Relaxed structures from a DFT study of interstitial H near the interface of orthorhombic HfO2(100) on amorphous SiO2

They can include metastable forms and reference structures, such as a clean host or a free molecule. Learned potentials proposed many of the starting structures, and made any amorphous part.

A periodic cell (HHf50O174Si37, charge -1), relaxed in HSE06:
262
Lattice="11.2608 0 0 0.0512 11.2991 0 0 0 25.829" pbc="T T T"
O 8.603 5.967 0.01
O 9.676 8.028 0.007
O 6.668 1.296 0.131
O 2.934 5.964 0.134
O 11.18 10.259 0.062
O 4.958 7.7 0.24
O 9.255 1.797 0.3
O 5.507 4.468 0.29
O 0.362 6.783 0.328
O 7.254 8.919 0.307
O 2.473 10.916 0.378
Hf 9.037 4.127 0.879
Hf 2.466 1.888 0.979
Hf 1.066 4.95 0.953
H 3.746 3.36 1.106
Hf 3.568 9.315 1.103
Hf 11.271 8.591 1.193
Hf 6.768 10.833 1.209
Hf 5.616 2.83 1.326
Hf 4.669 5.908 1.277
Hf 10.434 0.611 1.435
Hf 8.206 7.441 1.429
O 4.236 1.283 1.749
O 10.831 3.69 1.817
O 8.709 10.726 1.774
O 1.87 8.432 1.891
O 6.528 6.381 2.01
O 7.591 3.357 2.32
O 5.377 10.024 2.384
O 0.958 1.086 2.474
O 1.917 3.419 2.509
O 3.195 5.58 2.633
O 8.835 5.615 2.58
O 9.911 7.923 2.557
O 6.445 1.036 2.729
O 4.153 7.882 2.656
O 10.985 10.2 2.675
O 5.236 4.038 3.001
O 0.705 6.134 2.953
O 9.747 1.633 3.111
O 7.536 8.614 3.086
O 3.024 10.59 3.061
Hf 4.585 0.462 3.618
Hf 0.213 2.837 3.603
Hf 7.036 5.102 3.598
Hf 2.415 7.299 3.596
Hf 9.227 9.681 3.71
Hf 5.663 8.512 3.941
Hf 7.894 1.826 3.971
Hf 3.366 4.077 3.987
Hf 10.251 6.292 4.003
Hf 1.259 10.833 3.971
O 3.477 1.961 4.423
O 10.285 4.237 4.521
O 5.793 6.473 4.524
O 1.235 8.741 4.507
O 8.072 11.084 4.543
O 0.503 1.283 5.025
O 7.259 3.557 5.019
O 5.067 10.274 5.013
O 2.719 5.804 5.108
O 9.534 8.082 5.057
O 1.656 3.533 5.232
O 8.417 5.809 5.202
O 3.924 8.035 5.248
O 6.135 1.29 5.307
O 10.676 10.343 5.253
O 9.117 2.033 5.746
O 4.627 4.236 5.714
O 0.152 6.506 5.737
O 6.925 8.79 5.706
O 2.473 11.05 5.71
Hf 2.287 1.792 6.244
Hf 0.065 8.595 6.245
Hf 9.056 4.071 6.264
Hf 4.55 6.306 6.254
Hf 6.823 10.848 6.257
Hf 10.31 0.636 6.584
Hf 5.816 2.867 6.631
Hf 1.342 5.111 6.642
Hf 8.082 7.394 6.578
Hf 3.638 9.623 6.587
O 6.387 6.21 7.124
O 1.906 8.521 7.132
O 4.101 1.739 7.178
O 10.88 3.959 7.167
O 8.632 10.793 7.171
O 0.82 1.136 7.575
O 9.854 7.932 7.638
O 5.383 10.204 7.635
O 7.59 3.429 7.691
O 3.128 5.638 7.681
O 8.739 5.661 7.821
O 4.255 7.943 7.85
O 10.99 10.174 7.798
O 6.488 1.154 7.947
O 1.972 3.376 7.917
O 0.758 6.238 8.347
O 7.497 8.53 8.341
O 9.729 1.74 8.418
O 5.229 3.943 8.413
O 3.062 10.774 8.361
Hf 4.71 0.632 8.919
Hf 0.174 2.869 8.916
Hf 6.911 5.194 8.88
Hf 2.488 7.397 8.851
Hf 9.189 9.698 8.852
Hf 1.213 10.781 9.119
Hf 10.161 6.395 9.162
Hf 7.889 1.915 9.317
Hf 3.404 4.023 9.319
Hf 5.676 8.668 9.269
O 1.205 8.731 9.648
O 5.672 6.575 9.684
O 10.272 4.329 9.817
O 3.514 1.949 9.968
O 8.239 11.216 9.953
O 0.63 1.216 10.081
O 2.719 5.813 10.239
O 9.555 8.137 10.222
O 5.143 10.433 10.223
O 10.662 10.34 10.333
O 7.269 3.697 10.384
O 8.373 5.949 10.376
O 3.865 8.167 10.524
O 6.154 1.451 10.594
O 1.592 3.529 10.6
O 4.628 4.287 11.035
O 11.258 6.542 11
O 6.961 8.917 10.959
O 9.1 2.199 11.134
O 2.254 10.811 11.099
Hf 4.443 6.378 11.415
Hf 0.116 8.634 11.41
Hf 2.161 1.548 11.475
Hf 9.004 4.256 11.465
Hf 9.93 0.407 11.646
Hf 6.702 10.926 11.634
Hf 1.227 5.252 11.822
Hf 8.197 7.53 11.817
Hf 5.887 3.038 12.069
O 6.36 6.325 12.144
O 1.803 8.213 12.286
Hf 3.33 9.464 12.273
O 10.812 3.978 12.49
O 0.276 1.475 12.582
O 8.426 11.046 12.57
O 3.001 5.79 12.804
O 3.455 1.006 12.931
O 9.864 8.15 12.861
O 10.946 10.286 12.907
O 8.758 5.779 12.961
O 5.154 10.354 13.041
O 6.07 1.258 13.094
O 4.604 7.704 13.147
O 1.896 3.27 13.227
O 7.451 3.781 13.194
Si 0.285 2.864 13.379
O 7.272 8.227 13.533
O 4.537 3.408 13.56
Si 6.083 7.19 13.553
Si 4.771 0.508 13.74
O 0.798 5.827 13.75
Si 10.307 9.249 13.99
Si 7.797 5.126 14.113
O 2.722 9.838 14.158
Si 3.16 3.497 14.347
Si 2.274 6.104 14.29
O 6.464 5.972 14.598
O 11.021 2.682 14.845
O 0.316 8.706 14.811
O 2.886 4.869 15.145
O 9.177 9.567 15.104
O 2.538 7.414 15.17
Si 1.89 8.903 15.153
O 4.745 0.666 15.37
O 2.842 2.339 15.439
O 8.68 4.957 15.455
O 0.381 0.285 15.948
Si 11.039 1.758 16.164
Si 4.077 1.813 16.331
O 9.495 7.318 16.434
O 9.482 1.565 16.546
O 5.024 3.134 16.514
Si 9.193 8.906 16.596
Si 9.381 5.733 16.701
O 1.81 9.508 16.678
O 10.775 4.982 17.042
Si 0.572 10.448 17.12
O 0.555 2.611 17.294
O 7.46 3.034 17.281
O 7.768 9.1 17.396
O 10.427 9.645 17.364
Si 6.007 3.543 17.727
O 3.644 1.378 17.836
Si 8.664 2.129 17.81
Si 11.04 3.777 18.105
O 6.066 5.111 18.148
O 8.595 5.519 18.079
O 0.877 11.295 18.469
O 8.059 0.882 18.618
O 9.69 3.049 18.669
Si 7.065 8.855 18.864
O 5.54 2.695 19.016
Si 7.315 5.754 18.997
O 5.456 9.002 19.157
Si 4.218 1.819 19.307
O 0.643 4.281 19.343
O 7.302 7.326 19.27
O 1.248 6.851 19.655
Si 8.424 0.034 19.938
O 7.786 9.882 19.879
Si 0.338 10.901 19.941
O 0.592 9.328 20.002
O 4.642 0.494 20.096
O 10.046 11.185 20.065
O 3.282 2.648 20.352
O 7.461 5.014 20.415
Si 1.162 5.396 20.358
O 3.098 8.627 20.383
Si 1.551 8.179 20.532
Si 4.698 8.731 20.589
O 2.655 5.085 20.848
O 0.994 0.417 21.119
O 7.942 0.87 21.198
O 5.091 4.306 21.215
O 5.245 7.412 21.347
Si 3.565 3.889 21.397
Si 4.655 0.151 21.683
Si 6.593 4.572 21.706
O 0.215 5.486 21.67
O 5.046 9.885 21.672
O 1.05 7.923 22.049
O 7.239 3.208 22.256
O 3.245 0.409 22.358
Si 7.227 1.611 22.404
O 5.717 1.052 22.486
Si 1.676 0.645 22.55
O 6.52 5.74 22.825
Si 0.463 6.612 22.82
Si 5.508 7.005 22.9
O 3.313 3.679 22.981
O 1.367 2.123 23.119
O 4.115 6.7 23.632
O 8.055 1.236 23.743
O 10.368 6.779 23.668
O 1.224 10.887 23.673
O 1.641 6.234 23.832
O 6.22 8.201 23.757
Si 2.46 2.867 24.105
Si 2.854 6.945 24.653
O 3.315 1.797 24.936
Si 7.959 1.954 25.175
O 7.795 3.524 25.22
O 2.677 8.462 25.165
Si 5.905 8.715 25.244
Si 10.15 6.473 25.267
Si 1.166 11.1 25.261
O 1.794 3.614 25.418
O 10.625 4.831 25.503
O 5.228 10.151 25.578
O 0.623 1.263 25.783

A periodic cell (Hf100O348Si74), relaxed in HSE06:
522
Lattice="11.312 11.2991 0 -11.2096 11.2991 0 0 0 25.829" pbc="T T T"
O -1.615 7.973 0.012
O -0.095 10.222 0.04
O -1.564 19.272 0.012
O -0.044 21.521 0.04
O -4.495 12.378 0.15
O 6.765 12.378 0.15
O 2.874 6.012 0.16
O -6.322 7.644 0.22
O 4.939 7.644 0.22
O 2.925 17.311 0.16
O 0.341 6.766 0.325
O -4.022 8.847 0.265
O 7.239 8.847 0.265
O -1.936 13.21 0.294
O 9.325 13.21 0.294
O 0.392 18.065 0.325
O -8.814 10.92 0.386
O 2.447 10.92 0.386
O -6.34 15.449 0.425
O 4.921 15.449 0.425
Hf -8.811 13.136 0.945
Hf 2.45 13.136 0.945
Hf -2.184 4.117 0.953
Hf 1.091 4.96 0.958
Hf -2.133 15.416 0.953
Hf 1.142 16.259 0.958
Hf -7.714 9.295 1.087
Hf 3.547 9.295 1.087
Hf -0.009 8.573 1.192
Hf 0.042 19.872 1.192
Hf 4.618 5.876 1.29
Hf -4.454 10.686 1.259
Hf 6.807 10.686 1.259
Hf 4.67 17.175 1.29
Hf -3.066 7.381 1.403
Hf -0.787 11.909 1.433
Hf 10.474 11.909 1.433
Hf -5.33 14.093 1.355
Hf 5.931 14.093 1.355
Hf -3.015 18.68 1.403
O -0.395 3.702 1.848
O -2.504 10.71 1.752
O 8.757 10.71 1.752
O -6.988 12.905 1.786
O 4.273 12.905 1.786
O -0.344 15.001 1.848
O -4.707 6.191 1.88
O 1.854 8.43 1.896
O -4.656 17.49 1.88
O 1.905 19.729 1.896
O 0.942 1.093 2.448
O 2.013 3.393 2.432
O -5.947 10.055 2.399
O 5.314 10.055 2.399
O 0.993 12.392 2.448
O -3.54 14.624 2.42
O 7.721 14.624 2.42
O 2.064 14.692 2.432
O -2.406 5.593 2.575
O -7.109 7.879 2.643
O -1.375 7.906 2.554
O 4.152 7.879 2.643
O -2.355 16.892 2.575
O -1.324 19.205 2.554
O 3.21 5.567 2.656
O -0.267 10.192 2.671
O -4.748 12.315 2.721
O 6.513 12.315 2.721
O 3.261 16.866 2.656
O -0.216 21.491 2.671
O 0.721 6.122 2.943
O 0.772 17.421 2.943
O -3.781 8.643 2.985
O 7.479 8.643 2.985
O -8.243 10.683 3.02
O 3.018 10.683 3.02
O -5.917 15.3 3.031
O 5.344 15.3 3.031
O -1.493 1.625 3.11
O -1.442 12.924 3.11
Hf 0.261 2.838 3.608
Hf -4.229 5.097 3.641
Hf 2.416 7.297 3.609
Hf -6.617 11.811 3.597
Hf 4.643 11.811 3.597
Hf 0.312 14.137 3.608
Hf -4.177 16.396 3.641
Hf 2.467 18.596 3.609
Hf -2.022 9.659 3.708
Hf 9.239 9.659 3.708
Hf 3.421 4.057 4.01
Hf -0.994 6.278 4.013
Hf -5.627 8.557 3.959
Hf 5.634 8.557 3.959
Hf -9.999 10.835 3.975
Hf 1.261 10.835 3.975
Hf -3.289 13.108 4.015
Hf 7.972 13.108 4.015
Hf 3.472 15.356 4.01
Hf -0.943 17.577 4.013
O -0.956 4.224 4.519
O -5.455 6.502 4.48
O 5.806 6.502 4.48
O 1.252 8.752 4.502
O -3.189 11.059 4.527
O 8.072 11.059 4.527
O -7.72 13.265 4.46
O 3.54 13.265 4.46
O -0.905 15.523 4.519
O 1.303 20.051 4.502
O 0.513 1.284 5.014
O -1.728 8.076 5.045
O -6.212 10.318 5.013
O 5.049 10.318 5.013
O 0.564 12.583 5.014
O -3.934 14.857 5.05
O 7.326 14.857 5.05
O -1.677 19.375 5.045
O 2.742 5.804 5.109
O 2.793 17.103 5.109
O 1.672 3.536 5.21
O -2.824 5.807 5.199
O -7.332 8.052 5.239
O 3.929 8.052 5.239
O -0.585 10.339 5.246
O 1.724 14.835 5.21
O -2.772 17.106 5.199
O -0.534 21.638 5.246
O -5.05 12.595 5.306
O 6.211 12.595 5.306
O 0.175 6.513 5.721
O -4.336 8.795 5.676
O 6.924 8.795 5.676
O -8.802 11.047 5.712
O 2.459 11.047 5.712
O -6.553 15.55 5.716
O 4.707 15.55 5.716
O 0.226 17.812 5.721
O -2.08 13.323 5.751
O 9.181 13.323 5.751
Hf -2.192 4.072 6.279
Hf 4.554 6.322 6.263
Hf 0.073 8.598 6.253
Hf -4.436 10.852 6.265
Hf 6.825 10.852 6.265
Hf -8.915 13.091 6.262
Hf 2.346 13.091 6.262
Hf -2.141 15.371 6.279
Hf 4.605 17.621 6.263
Hf 0.124 19.897 6.253
Hf 1.357 5.113 6.646
Hf -3.177 7.399 6.582
Hf -7.625 9.64 6.6
Hf 3.636 9.64 6.6
Hf -0.89 11.928 6.597
Hf 10.371 11.928 6.597
Hf 1.408 16.412 6.646
Hf -3.126 18.698 6.582
Hf -5.377 14.167 6.65
Hf 5.884 14.167 6.65
O -4.864 6.207 7.105
O 1.912 8.524 7.128
O -4.812 17.507 7.105
O 1.963 19.823 7.128
O -0.365 3.961 7.162
O -2.622 10.79 7.162
O 8.639 10.79 7.162
O -7.099 13.037 7.18
O 4.162 13.037 7.18
O -0.314 15.26 7.162
O 0.827 1.135 7.577
O -1.399 7.931 7.626
O -5.869 10.204 7.634
O 5.392 10.204 7.634
O 0.879 12.434 7.577
O -1.348 19.23 7.626
O 3.142 5.642 7.676
O -3.603 14.727 7.701
O 7.658 14.727 7.701
O 3.194 16.941 7.676
O -2.516 5.665 7.814
O -6.999 7.944 7.837
O 4.262 7.944 7.837
O -0.265 10.174 7.797
O -2.465 16.964 7.814
O -0.214 21.473 7.797
O 1.983 3.378 7.908
O -4.713 12.455 7.944
O 6.548 12.455 7.944
O 2.034 14.677 7.908
O 0.767 6.239 8.335
O -3.761 8.53 8.322
O 7.5 8.53 8.322
O 0.818 17.538 8.335
O -1.521 1.739 8.413
O -8.192 10.778 8.359
O 3.069 10.778 8.359
O -1.47 13.038 8.413
O -5.971 15.24 8.413
O 5.29 15.24 8.413
Hf 0.183 2.87 8.923
Hf -4.34 5.195 8.887
Hf 2.497 7.399 8.857
Hf -2.069 9.699 8.856
Hf 9.192 9.699 8.856
Hf -6.488 11.936 8.931
Hf 4.773 11.936 8.931
Hf 0.234 14.169 8.923
Hf -4.289 16.494 8.887
Hf 2.548 18.698 8.857
Hf -10.041 10.78 9.13
Hf 1.22 10.78 9.13
Hf -1.09 6.394 9.164
Hf -1.039 17.693 9.164
Hf 3.414 4.019 9.329
Hf -5.58 8.669 9.272
Hf 5.68 8.669 9.272
Hf -3.31 13.214 9.327
Hf 7.951 13.214 9.327
Hf 3.465 15.318 9.329
O 1.209 8.73 9.642
O 1.26 20.029 9.642
O -5.584 6.575 9.672
O 5.677 6.575 9.672
O -0.985 4.328 9.811
O -0.933 15.627 9.811
O -3.018 11.215 9.942
O 8.243 11.215 9.942
O -7.692 13.249 9.969
O 3.569 13.249 9.969
O 0.632 1.217 10.084
O 0.683 12.516 10.084
O 2.723 5.812 10.234
O -1.698 8.135 10.212
O -6.117 10.432 10.225
O 5.144 10.432 10.225
O 2.774 17.111 10.234
O -1.647 19.434 10.212
O -0.594 10.339 10.331
O -0.543 21.638 10.331
O -2.881 5.949 10.371
O -3.935 14.999 10.384
O 7.325 14.999 10.384
O -2.829 17.248 10.371
O -7.39 8.166 10.508
O 3.87 8.166 10.508
O 1.599 3.528 10.597
O -5.05 12.749 10.591
O 6.21 12.749 10.591
O 1.65 14.827 10.597
O -4.288 8.919 10.942
O 6.973 8.919 10.942
O 0.002 6.54 10.996
O -6.575 15.589 11.032
O 4.686 15.589 11.032
O 0.054 17.839 10.996
O -2.154 2.199 11.13
O -9.005 10.813 11.095
O 2.256 10.813 11.095
O -2.102 13.498 11.13
Hf 4.444 6.38 11.414
Hf 0.123 8.633 11.414
Hf 4.495 17.679 11.414
Hf 0.175 19.932 11.414
Hf -2.253 4.258 11.469
Hf -9.046 12.847 11.485
Hf 2.215 12.847 11.485
Hf -2.202 15.557 11.469
Hf -4.553 10.925 11.639
Hf 6.708 10.925 11.639
Hf -1.266 11.706 11.65
Hf 9.995 11.706 11.65
Hf 1.231 5.252 11.828
Hf -3.057 7.533 11.816
Hf 1.282 16.551 11.828
Hf -3.006 18.832 11.816
O -4.899 6.336 12.134
Hf -5.319 14.339 12.078
Hf 5.942 14.339 12.078
O -4.848 17.635 12.134
O 1.815 8.21 12.274
Hf -7.923 9.468 12.28
Hf 3.338 9.468 12.28
O 1.866 19.509 12.274
O -0.445 3.977 12.489
O -0.394 15.276 12.489
O 0.283 1.477 12.585
O -2.826 11.046 12.561
O 8.435 11.046 12.561
O 0.334 12.776 12.585
O 3.008 5.789 12.803
O 3.059 17.088 12.803
O -1.393 8.157 12.858
O -0.302 10.286 12.902
O -7.746 12.298 12.928
O 3.515 12.298 12.928
O -1.342 19.456 12.858
O -0.251 21.585 12.902
O -2.501 5.785 12.955
O -6.095 10.354 13.044
O 5.165 10.354 13.044
O -2.449 17.084 12.955
O -6.655 7.715 13.135
O 4.606 7.715 13.135
O -5.131 12.559 13.092
O 6.129 12.559 13.092
O 1.894 3.269 13.234
O 1.946 14.568 13.234
O -3.755 15.088 13.193
O 7.506 15.088 13.193
Si 0.283 2.864 13.388
Si 0.334 14.163 13.388
Si -5.175 7.201 13.545
Si 6.085 7.201 13.545
O -3.987 8.239 13.521
O 7.274 8.24 13.521
O -6.676 14.705 13.555
O 4.585 14.705 13.555
O 0.805 5.83 13.749
Si -6.43 11.808 13.744
Si 4.831 11.808 13.744
O 0.856 17.129 13.749
Si -0.947 9.255 13.99
Si -0.896 20.554 13.99
Si -3.461 5.136 14.113
Si -3.41 16.435 14.113
O -8.538 9.84 14.152
O 2.722 9.84 14.152
Si 2.281 6.104 14.292
Si 2.332 17.404 14.292
Si 3.161 3.495 14.354
Si 3.213 14.794 14.354
O -4.798 5.983 14.588
O -4.746 17.282 14.588
O -0.264 2.675 14.845
O 0.322 8.703 14.804
O -0.212 13.974 14.845
O 0.373 20.002 14.804
O 2.89 4.869 15.146
O -2.074 9.592 15.1
O 9.187 9.592 15.1
O 2.942 16.168 15.146
O 2.549 7.418 15.164
Si 1.894 8.903 15.152
O 2.6 18.717 15.164
Si 1.945 20.203 15.152
O -6.454 11.971 15.371
O 4.807 11.971 15.371
O -8.365 13.634 15.441
O 2.896 13.634 15.441
O -2.578 4.976 15.451
O -2.527 16.275 15.451
O -10.83 11.593 15.959
O 0.43 11.593 15.959
Si -0.237 1.761 16.174
Si -0.186 13.06 16.174
Si -7.122 13.119 16.333
Si 4.138 13.119 16.333
O -1.775 7.345 16.417
O -1.724 18.644 16.417
O -6.185 14.45 16.498
O 5.075 14.45 16.498
Si -2.067 8.934 16.595
O -1.737 12.862 16.575
O 9.523 12.862 16.575
Si -2.016 20.233 16.595
Si -1.879 5.762 16.693
O 1.817 9.511 16.671
Si -1.828 17.061 16.693
O 1.868 20.81 16.671
O -0.485 5.011 17.032
O -0.434 16.31 17.032
Si 0.583 10.452 17.123
Si 0.635 21.751 17.123
O 0.545 2.627 17.29
O 0.596 13.926 17.29
O -3.75 14.377 17.267
O 7.511 14.377 17.267
O -3.489 9.144 17.396
O 7.771 9.144 17.396
O -0.825 9.654 17.367
O -0.774 20.953 17.367
Si -5.206 14.887 17.705
Si 6.055 14.887 17.705
O -7.543 12.686 17.842
O 3.718 12.686 17.842
Si -2.559 13.469 17.82
Si 8.702 13.469 17.82
Si -0.222 3.805 18.094
O -2.665 5.564 18.073
Si -0.171 15.104 18.094
O -5.148 16.459 18.111
O 6.113 16.459 18.111
O -2.613 16.863 18.073
O -10.347 11.278 18.479
O 0.914 11.278 18.479
O -1.576 3.094 18.665
O -3.198 12.258 18.659
O 8.063 12.258 18.659
O -1.525 14.393 18.665
Si -4.203 8.905 18.86
Si 7.058 8.905 18.86
Si -3.957 5.804 18.97
O -5.677 14.06 19.007
O 5.584 14.06 19.007
Si -3.906 17.103 18.97
O -5.815 9.051 19.152
O 5.445 9.051 19.152
O 0.655 4.308 19.324
O -3.975 7.373 19.261
O 7.286 7.373 19.261
Si -6.975 13.153 19.306
Si 4.286 13.153 19.306
O 0.706 15.607 19.324
O 1.257 6.878 19.664
O 1.308 18.177 19.664
O -3.484 9.932 19.88
O 7.777 9.932 19.88
Si 0.33 10.92 19.941
Si -2.793 11.383 19.948
Si 8.468 11.383 19.948
Si 0.382 22.219 19.941
O -1.216 11.251 20.018
O 10.044 11.251 20.018
O 0.533 9.342 20.058
O -6.507 11.851 20.112
O 4.754 11.851 20.112
O 0.584 20.641 20.058
O -3.822 5.061 20.39
Si 1.151 5.417 20.351
O -8.192 8.7 20.377
O 3.068 8.7 20.377
O -7.933 13.962 20.35
O 3.328 13.962 20.35
O -3.771 16.36 20.39
Si 1.202 16.716 20.351
Si 1.535 8.209 20.546
Si 1.586 19.508 20.546
Si -6.588 8.777 20.573
Si 4.673 8.777 20.573
O 2.623 5.092 20.893
O 2.674 16.391 20.893
O -10.223 11.742 21.119
O 1.037 11.742 21.119
O -6.143 15.645 21.193
O 5.118 15.645 21.193
O -6.078 7.434 21.323
O 5.182 7.434 21.323
O -3.23 12.188 21.251
O 8.031 12.188 21.251
Si 3.553 3.897 21.399
Si 3.604 15.196 21.399
O 0.181 5.502 21.649
O 0.232 16.801 21.649
O -6.219 9.913 21.671
O 5.042 9.913 21.671
Si -6.532 11.484 21.69
Si 4.729 11.484 21.69
Si -4.642 15.916 21.67
Si 6.619 15.916 21.67
O 1.065 7.919 22.071
O 1.116 19.218 22.071
O -3.992 14.563 22.239
O 7.269 14.563 22.239
O -7.953 11.751 22.345
O 3.307 11.751 22.345
Si -3.977 12.97 22.408
Si 7.284 12.97 22.408
Si -9.525 11.961 22.54
Si 1.735 11.961 22.54
O -5.467 12.365 22.523
O 5.794 12.365 22.523
O -4.775 5.77 22.807
Si 0.45 6.605 22.811
O -4.724 17.069 22.807
Si 0.501 17.904 22.811
Si -5.805 7.022 22.867
Si 5.456 7.022 22.867
O 3.348 3.662 22.994
O 3.4 14.961 22.994
O 1.375 2.132 23.141
O 1.426 13.431 23.141
O 4.081 6.693 23.631
O 4.132 17.992 23.631
O -0.908 6.753 23.665
O -5.095 8.218 23.724
O 6.166 8.218 23.724
O -10.021 10.88 23.651
O 1.239 10.88 23.651
O -0.856 18.052 23.665
O 1.612 6.211 23.843
O -3.129 12.711 23.765
O 8.132 12.711 23.765
O 1.663 17.51 23.843
Si 2.499 2.845 24.11
Si 2.55 14.144 24.11
Si 2.82 6.952 24.645
Si 2.871 18.252 24.645
O -7.905 13.039 24.943
O 3.356 13.039 24.943
O 2.653 8.476 25.151
Si -5.394 8.677 25.225
Si 5.867 8.677 25.225
Si -10.114 11.064 25.235
Si 1.147 11.064 25.235
O 2.704 19.775 25.151
Si -1.114 6.429 25.254
Si -3.305 13.223 25.258
Si 7.956 13.223 25.258
Si -1.063 17.729 25.254
O 1.869 3.572 25.477
O -0.624 4.785 25.512
O 1.92 14.871 25.477
O -0.573 16.084 25.512
O -6.062 10.099 25.617
O 5.199 10.099 25.617
O -3.796 14.719 25.619
O 7.465 14.719 25.619
O 0.584 1.229 25.756
O -2.659 5.887 25.805
O 0.636 12.528 25.756
O -2.608 17.186 25.805
